Relaxed structures: Pb(111) on SrF2(111) (fluorite structure)

The metal film is strained to fit the substrate, and the learned potential PET-MAD placed it. DFT then relaxed the substrate's upper half and the film's two nearest planes, with the rest of the film rigid.

The substrate's slab alone (42 F and 21 Sr atoms), relaxed in r2SCAN+rVV10:
63
Lattice="-10.1882 3.5293 0 -8.1506 -7.0586 0 0 0 30.9422" pbc="T T F"
F -12.219 -4.706 5.5
F -8.144 -4.706 5.5
F -14.257 -1.177 5.5
F -10.181 -1.177 5.5
F -6.106 -1.177 5.5
F -2.031 -1.177 5.5
F -8.144 2.352 5.5
Sr -10.184 -5.882 6.324
Sr -16.297 -2.353 6.324
Sr -12.222 -2.353 6.324
Sr -8.146 -2.353 6.324
Sr -4.071 -2.353 6.324
Sr -10.184 1.176 6.324
Sr -6.109 1.176 6.324
F -18.333 -3.529 7.172
F -14.258 -3.529 7.172
F -10.183 -3.529 7.172
F -6.107 -3.529 7.172
F -12.22 0.001 7.172
F -8.145 0.001 7.172
F -4.07 0.001 7.172
F -10.187 -5.883 8.812
F -16.3 -2.354 8.812
F -12.224 -2.354 8.812
F -8.149 -2.354 8.812
F -4.074 -2.354 8.812
F -10.187 1.176 8.812
F -6.111 1.176 8.812
Sr -14.263 -3.529 9.662
Sr -10.188 -3.529 9.662
Sr -6.113 -3.529 9.662
Sr -12.226 0 9.662
Sr -8.151 0 9.662
Sr -4.075 0 9.662
Sr 0 0 9.662
F -12.225 -4.706 10.514
F -8.149 -4.706 10.514
F -14.262 -1.176 10.514
F -10.187 -1.176 10.514
F -6.112 -1.176 10.514
F -2.036 -1.176 10.514
F -8.149 2.353 10.514
F -14.262 -3.533 12.153
F -10.187 -3.533 12.153
F -6.111 -3.533 12.153
F -12.224 -0.004 12.153
F -8.149 -0.004 12.153
F -4.074 -0.004 12.153
F -10.187 3.525 12.153
Sr -12.226 -4.708 13.002
Sr -8.151 -4.708 13.002
Sr -14.264 -1.179 13.002
Sr -10.189 -1.179 13.002
Sr -6.114 -1.179 13.002
Sr -2.038 -1.179 13.002
Sr -8.151 2.35 13.002
F -10.188 -5.885 13.824
F -16.301 -2.355 13.824
F -12.226 -2.355 13.824
F -8.15 -2.355 13.824
F -4.075 -2.355 13.824
F -10.188 1.174 13.824
F -6.113 1.174 13.824

The strained film alone (36 Pb atoms), relaxed in r2SCAN+rVV10:
36
Lattice="-10.1882 3.5293 0 -8.1506 -7.0586 0 0 0 30.9422" pbc="T T F"
Pb -8.147 -5.412 16.189
Pb -11.543 -4.236 16.189
Pb -14.939 -3.06 16.189
Pb -5.43 -3.06 16.189
Pb -8.826 -1.883 16.189
Pb -12.222 -0.707 16.189
Pb -2.713 -0.707 16.189
Pb -6.109 0.469 16.189
Pb -9.505 1.646 16.189
Pb -10.184 -5.804 18.836
Pb -13.58 -4.627 18.836
Pb -16.976 -3.451 18.836
Pb -7.467 -3.451 18.836
Pb -10.863 -2.274 18.836
Pb -14.259 -1.098 18.836
Pb -4.75 -1.098 18.836
Pb -8.146 0.078 18.836
Pb -11.542 1.255 18.836
Pb -6.109 -5.021 21.734
Pb -9.505 -3.845 21.734
Pb -12.901 -2.668 21.734
Pb -3.392 -2.668 21.734
Pb -6.788 -1.492 21.734
Pb -10.184 -0.316 21.734
Pb -0.675 -0.315 21.734
Pb -4.071 0.861 21.734
Pb -7.467 2.037 21.734
Pb -8.146 -5.413 24.594
Pb -11.542 -4.237 24.594
Pb -14.938 -3.061 24.594
Pb -5.429 -3.061 24.594
Pb -8.825 -1.884 24.594
Pb -12.222 -0.708 24.594
Pb -2.713 -0.708 24.594
Pb -6.109 0.469 24.594
Pb -9.505 1.645 24.594
